Relaxed structures: P-421m AgYTe2(001) on Fm-3m RbBr(100)

1 cell of AgYTe2(001) on 2 of RbBr(100), with [100] along [001]; the film is strained by −3.8% and −3.8% in the plane and +4.6% along its normal. The learned potential PET-MAD placed the film on the substrate, for up to three pairs of terminations. DFT then relaxed up to 6 Å on each side of the interface, with the rest of the substrate held and the rest of the film rigid, and the same atoms of each slab alone.

The interface (10 Ag, 12 Br, 12 Rb, 20 Te and 10 Y atoms), relaxed in r2SCAN+rVV10:
64
Lattice="4.8483 4.8483 0 -4.8483 4.8483 0 0 0 56" pbc="T T F"
Rb -2.424 2.425 6.751
Rb 2.424 2.424 6.751
Br -0.001 4.847 6.75
Br 4.847 4.847 6.75
Br 2.419 2.424 10.173
Rb -4.837 4.857 10.165
Rb 0.011 4.857 10.165
Br 2.419 7.272 10.173
Br 0 0 13.604
Rb -2.424 2.424 13.604
Rb 2.424 2.424 13.604
Br 0 4.848 13.604
Rb 0 0 17.033
Br -2.424 2.424 17.033
Br 2.424 2.424 17.033
Rb 0 4.848 17.033
Rb -2.424 7.265 20.348
Br -0.001 4.838 20.51
Br 4.842 4.847 20.513
Rb 2.417 7.269 20.543
Br -2.413 7.252 23.552
Rb 0.011 4.835 24.049
Rb 0.003 9.69 24.05
Br 2.429 7.263 24.547
Te 0.495 2.447 26.975
Te -0.481 7.295 26.975
Y -2.417 2.441 27.58
Ag 0.009 0.022 28.396
Ag 0.01 4.872 28.399
Y 2.431 2.447 29.282
Te -2.416 4.386 29.835
Te 2.433 5.355 29.84
Te 0.512 2.449 31.825
Te -0.498 7.297 31.825
Y -2.418 2.449 32.307
Ag 0.005 0.027 33.252
Ag 0.007 4.874 33.253
Y 2.433 2.448 34.196
Te -2.418 4.368 34.664
Te 2.427 5.375 34.665
Te 0.511 2.452 36.685
Te -0.497 7.296 36.686
Y -2.418 2.449 37.153
Ag 0.005 0.027 38.099
Ag 0.007 4.874 38.1
Y 2.433 2.448 39.043
Te -2.418 4.368 39.511
Te 2.427 5.375 39.512
Te 0.511 2.452 41.531
Te -0.497 7.296 41.532
Y -2.418 2.449 42
Ag 0.005 0.027 42.945
Ag 0.007 4.874 42.946
Y 2.433 2.448 43.889
Te -2.418 4.368 44.357
Te 2.427 5.375 44.358
Te 0.408 2.447 46.239
Te -0.393 7.295 46.24
Y -2.417 2.449 47
Ag 0.007 0.021 47.797
Ag 0.008 4.874 47.802
Y 2.432 2.449 48.322
Te -2.417 4.5 49.266
Te 2.433 5.243 49.263

The strained slab of P-421m AgYTe2(001) alone (10 Ag, 20 Te and 10 Y atoms), relaxed in r2SCAN+rVV10:
40
Lattice="4.8483 4.8483 0 -4.8483 4.8483 0 0 0 35.84" pbc="T T F"
Te 0.369 2.453 6.714
Te -0.363 7.3 6.716
Y -2.421 2.453 7.672
Ag 0.007 0.028 8.213
Ag 0.007 4.876 8.217
Y 2.426 2.453 8.961
Te -2.42 4.471 9.756
Te 2.43 5.282 9.755
Te 0.519 2.451 11.638
Te -0.509 7.299 11.636
Y -2.419 2.45 12.133
Ag 0.004 0.029 13.078
Ag 0.005 4.876 13.079
Y 2.431 2.45 14.022
Te -2.42 4.37 14.49
Te 2.425 5.377 14.491
Te 0.509 2.453 16.51
Te -0.499 7.298 16.512
Y -2.419 2.45 16.979
Ag 0.004 0.029 17.924
Ag 0.005 4.876 17.925
Y 2.431 2.45 18.868
Te -2.42 4.37 19.336
Te 2.425 5.377 19.337
Te 0.509 2.453 21.357
Te -0.499 7.298 21.358
Y -2.419 2.45 21.825
Ag 0.004 0.029 22.77
Ag 0.005 4.876 22.771
Y 2.431 2.45 23.714
Te -2.42 4.37 24.182
Te 2.425 5.377 24.183
Te 0.406 2.449 26.065
Te -0.395 7.297 26.065
Y -2.419 2.451 26.826
Ag 0.006 0.022 27.622
Ag 0.006 4.876 27.627
Y 2.43 2.451 28.148
Te -2.419 4.502 29.091
Te 2.432 5.245 29.089
